Relaxed crystal structures

Cu6In (Fm-3m), relaxed in r2SCAN:
{"group": "Fm-3m", "cell": {"a": 7.359}, "sites": [["Cu", "24d", 0, 0.25, 0.25], ["In", "4a", 0, 0, 0]]}

Cu6In (R-3), relaxed in r2SCAN:
{"group": "R-3", "cell": {"a": 6.936, "c": 6.461}, "sites": [["In", "3a", 0, 0, 0], ["Cu", "18f", 0.433, 0.139, -0.0103]]}

Cu6In (P63/m), relaxed in r2SCAN:
{"group": "P6_3/m", "cell": {"a": 6.943, "c": 4.289}, "sites": [["In", "2c", "1/3", "2/3", 0.25], ["Cu", "6h", 0.7734, 0.8107, 0.25], ["Cu", "6h", 0.9069, 0.535, 0.25]]}

Cu6In (P4/mmm), relaxed in r2SCAN:
{"group": "P4/mmm", "cell": {"a": 3.561, "c": 82.761}, "sites": [["Cu", "2f", 0, 0.5, 0], ["Cu", "2g", 0, 0, 0.0217], ["Cu", "2h", 0.5, 0.5, 0.0217], ["Cu", "4i", 0, 0.5, 0.0434], ["Cu", "2g", 0, 0, 0.0652], ["Cu", "2h", 0.5, 0.5, 0.0652], ["Cu", "4i", 0, 0.5, 0.0869], ["Cu", "2g", 0, 0, 0.1086], ["Cu", "2h", 0.5, 0.5, 0.1086], ["Cu", "4i", 0, 0.5, 0.1304], ["Cu", "2g", 0, 0, 0.1521], ["Cu", "2h", 0.5, 0.5, 0.1521], ["Cu", "4i", 0, 0.5, 0.1738], ["Cu", "2g", 0, 0, 0.1955], ["Cu", "2h", 0.5, 0.5, 0.1955], ["Cu", "4i", 0, 0.5, 0.2173], ["Cu", "2g", 0, 0, 0.239], ["Cu", "2h", 0.5, 0.5, 0.239], ["Cu", "4i", 0, 0.5, 0.2607], ["Cu", "2g", 0, 0, 0.2824], ["Cu", "2h", 0.5, 0.5, 0.2824], ["Cu", "4i", 0, 0.5, 0.3042], ["Cu", "2g", 0, 0, 0.3259], ["Cu", "2h", 0.5, 0.5, 0.3259], ["Cu", "4i", 0, 0.5, 0.3476], ["In", "2g", 0, 0, 0.3729], ["In", "2h", 0.5, 0.5, 0.3977], ["In", "2g", 0, 0, 0.4235], ["In", "2h", 0.5, 0.5, 0.4491], ["In", "2g", 0, 0, 0.4745], ["In", "1d", 0.5, 0.5, 0.5]]}

Cu6In (P4/nmm), relaxed in r2SCAN:
{"group": "P4/nmm", "origin": 1, "cell": {"a": 3.745, "c": 51.097}, "sites": [["Cu", "2a", 0, 0, 0], ["In", "2c", 0, 0.5, 0.0382], ["Cu", "2c", 0, 0.5, 0.9618], ["Cu", "4f", 0, 0, 0.0764], ["Cu", "2c", 0, 0.5, 0.1146], ["In", "2c", 0, 0.5, 0.8854], ["Cu", "4f", 0, 0, 0.1528], ["In", "2c", 0, 0.5, 0.1908], ["Cu", "2c", 0, 0.5, 0.8089], ["Cu", "4f", 0, 0, 0.2291], ["Cu", "2c", 0, 0.5, 0.2677], ["In", "2c", 0, 0.5, 0.733], ["Cu", "4f", 0, 0, 0.3051], ["Cu", "2c", 0, 0.5, 0.3377], ["Cu", "2c", 0, 0.5, 0.6621], ["Cu", "4f", 0, 0, 0.3702], ["Cu", "2c", 0, 0.5, 0.4026], ["Cu", "2c", 0, 0.5, 0.5973], ["Cu", "4f", 0, 0, 0.4351], ["Cu", "2c", 0, 0.5, 0.4675], ["Cu", "2c", 0, 0.5, 0.5324], ["Cu", "2b", 0, 0, 0.5]]}

Cu6In (P3m1), relaxed in r2SCAN:
{"group": "P3m1", "cell": {"a": 5.03, "c": 41.256}, "sites": [["Cu", "3d", 0.4988, 0.5012, 0], ["In", "1a", 0, 0, 0.0297], ["Cu", "1c", "2/3", "1/3", 0.0483], ["In", "1b", "1/3", "2/3", 0.06], ["Cu", "3d", 0.8341, 0.1659, 0.0965], ["In", "1b", "1/3", "2/3", 0.1336], ["Cu", "1a", 0, 0, 0.1457], ["In", "1c", "2/3", "1/3", 0.1577], ["Cu", "3d", 0.1666, 0.8334, 0.1949], ["In", "1c", "2/3", "1/3", 0.2319], ["Cu", "1b", "1/3", "2/3", 0.2439], ["In", "1a", 0, 0, 0.2562], ["Cu", "3d", 0.4999, 0.5001, 0.2932], ["In", "1a", 0, 0, 0.3302], ["Cu", "1c", "2/3", "1/3", 0.3424], ["In", "1b", "1/3", "2/3", 0.3538], ["Cu", "3d", 0.8354, 0.1646, 0.3916], ["In", "1b", "1/3", "2/3", 0.4273], ["Cu", "1a", 0, 0, 0.4453], ["In", "1c", "2/3", "1/3", 0.4473], ["Cu", "1b", "1/3", "2/3", 0.4962], ["Cu", "3d", 0.8368, 0.1632, 0.4995], ["Cu", "1a", 0, 0, 0.5498], ["Cu", "3d", 0.4988, 0.5012, 0.5488], ["Cu", "1c", "2/3", "1/3", 0.5988], ["Cu", "3d", 0.167, 0.833, 0.5994], ["Cu", "1b", "1/3", "2/3", 0.6495], ["Cu", "3d", 0.8331, 0.1669, 0.6494], ["Cu", "1a", 0, 0, 0.6997], ["Cu", "3d", 0.5, 0.5, 0.6997], ["Cu", "1c", "2/3", "1/3", 0.7498], ["Cu", "3d", 0.1667, 0.8333, 0.75], ["Cu", "1b", "1/3", "2/3", 0.8003], ["Cu", "3d", 0.8331, 0.1669, 0.8001], ["Cu", "1a", 0, 0, 0.8501], ["Cu", "3d", 0.5002, 0.4998, 0.8505], ["Cu", "1c", "2/3", "1/3", 0.9008], ["Cu", "3d", 0.166, 0.834, 0.9005], ["Cu", "1b", "1/3", "2/3", 0.9501], ["Cu", "3d", 0.8346, 0.1654, 0.951]]}

Cu6In (P-3m1), relaxed in r2SCAN:
{"group": "P-3m1", "cell": {"a": 5.15, "c": 40.433}, "sites": [["In", "2d", "1/3", "2/3", 0], ["Cu", "6i", 0.5, 0.5, 0.0569], ["In", "2c", 0, 0, 0.0568], ["In", "2d", "1/3", "2/3", 0.1138], ["In", "2d", "2/3", "1/3", 0.1138], ["Cu", "6i", 0.5001, 0.4999, 0.1711], ["In", "2c", 0, 0, 0.1644], ["Cu", "2d", "1/3", "2/3", 0.2223], ["Cu", "6i", 0.8317, 0.1683, 0.2228], ["Cu", "2c", 0, 0, 0.2729], ["Cu", "6i", 0.4997, 0.5003, 0.2732], ["Cu", "2d", "2/3", "1/3", 0.3235], ["Cu", "6i", 0.1666, 0.8334, 0.3235], ["Cu", "2d", "1/3", "2/3", 0.3739], ["Cu", "6i", 0.8332, 0.1668, 0.3739], ["Cu", "2c", 0, 0, 0.4243], ["Cu", "6i", 0.5, 0.5, 0.4244], ["Cu", "2d", "2/3", "1/3", 0.4748], ["Cu", "6i", 0.1667, 0.8333, 0.4748]]}

Cu6In (P3m1), relaxed in r2SCAN:
{"group": "P3m1", "cell": {"a": 5.057, "c": 45.387}, "sites": [["Cu", "3d", 0.4986, 0.5014, 0], ["In", "1a", 0, 0, 0.0265], ["Cu", "1c", "2/3", "1/3", 0.0436], ["In", "1b", "1/3", "2/3", 0.0542], ["Cu", "3d", 0.8341, 0.1659, 0.0872], ["In", "1b", "1/3", "2/3", 0.121], ["Cu", "1a", 0, 0, 0.1317], ["In", "1c", "2/3", "1/3", 0.1427], ["Cu", "3d", 0.1666, 0.8334, 0.1762], ["In", "1c", "2/3", "1/3", 0.2101], ["Cu", "1b", "1/3", "2/3", 0.2207], ["In", "1a", 0, 0, 0.2314], ["Cu", "3d", 0.4989, 0.5011, 0.2654], ["In", "1a", 0, 0, 0.2982], ["Cu", "1c", "2/3", "1/3", 0.3088], ["In", "1b", "1/3", "2/3", 0.3258], ["Cu", "3d", 0.8342, 0.1658, 0.3523], ["In", "1a", 0, 0, 0.4023], ["In", "1c", "2/3", "1/3", 0.4026], ["In", "1b", "1/3", "2/3", 0.4438], ["Cu", "3d", 0.8336, 0.1664, 0.4549], ["Cu", "1c", "2/3", "1/3", 0.5007], ["Cu", "3d", 0.1664, 0.8336, 0.5006], ["Cu", "1b", "1/3", "2/3", 0.546], ["Cu", "3d", 0.8331, 0.1669, 0.5462], ["Cu", "1a", 0, 0, 0.5915], ["Cu", "3d", 0.5, 0.5, 0.5916], ["Cu", "1c", "2/3", "1/3", 0.6371], ["Cu", "3d", 0.1665, 0.8335, 0.6371], ["Cu", "1b", "1/3", "2/3", 0.6825], ["Cu", "3d", 0.8333, 0.1667, 0.6826], ["Cu", "1a", 0, 0, 0.728], ["Cu", "3d", 0.5, 0.5, 0.7281], ["Cu", "1c", "2/3", "1/3", 0.7735], ["Cu", "3d", 0.1666, 0.8334, 0.7736], ["Cu", "1b", "1/3", "2/3", 0.8191], ["Cu", "3d", 0.8331, 0.1669, 0.819], ["Cu", "1a", 0, 0, 0.8643], ["Cu", "3d", 0.5001, 0.4999, 0.8646], ["Cu", "1c", "2/3", "1/3", 0.9102], ["Cu", "3d", 0.166, 0.834, 0.9099], ["Cu", "1b", "1/3", "2/3", 0.9548], ["Cu", "3d", 0.8347, 0.1653, 0.9556]]}

Cu6In (R-3m), relaxed in r2SCAN:
{"group": "R-3m", "cell": {"a": 5.151, "c": 121.271}, "sites": [["In", "6c", 0, 0, 0.3333], ["Cu", "18h", 0.5, 0.5, 0.019], ["In", "6c", 0, 0, 0.0189], ["In", "6c", 0, 0, 0.3713], ["In", "6c", 0, 0, 0.7047], ["Cu", "18h", 0.4998, 0.5002, 0.0571], ["In", "6c", 0, 0, 0.0548], ["Cu", "6c", 0, 0, 0.7408], ["Cu", "18h", 0.1681, 0.8319, 0.0743], ["Cu", "6c", 0, 0, 0.4245], ["Cu", "18h", 0.8334, 0.1666, 0.091], ["Cu", "6c", 0, 0, 0.1079], ["Cu", "18h", 0.5003, 0.4997, 0.1079], ["Cu", "6c", 0, 0, 0.7913], ["Cu", "18h", 0.1668, 0.8332, 0.1247], ["Cu", "6c", 0, 0, 0.4748], ["Cu", "18h", 0.8334, 0.1666, 0.1415], ["Cu", "6c", 0, 0, 0.1583], ["Cu", "18h", 0.5, 0.5, 0.1583]]}

Cu6In (Imma), relaxed in r2SCAN:
{"group": "Imma", "cell": {"a": 4.187, "b": 5.129, "c": 34.256}, "sites": [["Cu", "4a", 0, 0, 0], ["Cu", "4e", 0, 0.25, 0.08], ["Cu", "4e", 0, 0.25, 0.2081], ["Cu", "4e", 0, 0.25, 0.3335], ["Cu", "4e", 0, 0.25, 0.6658], ["Cu", "4e", 0, 0.25, 0.7922], ["Cu", "8h", 0, 0.0008, 0.1445], ["Cu", "8h", 0, 0.0006, 0.729], ["Cu", "8h", 0, 0.0048, 0.3966], ["In", "4e", 0, 0.25, 0.4699], ["In", "4e", 0, 0.25, 0.9308]]}
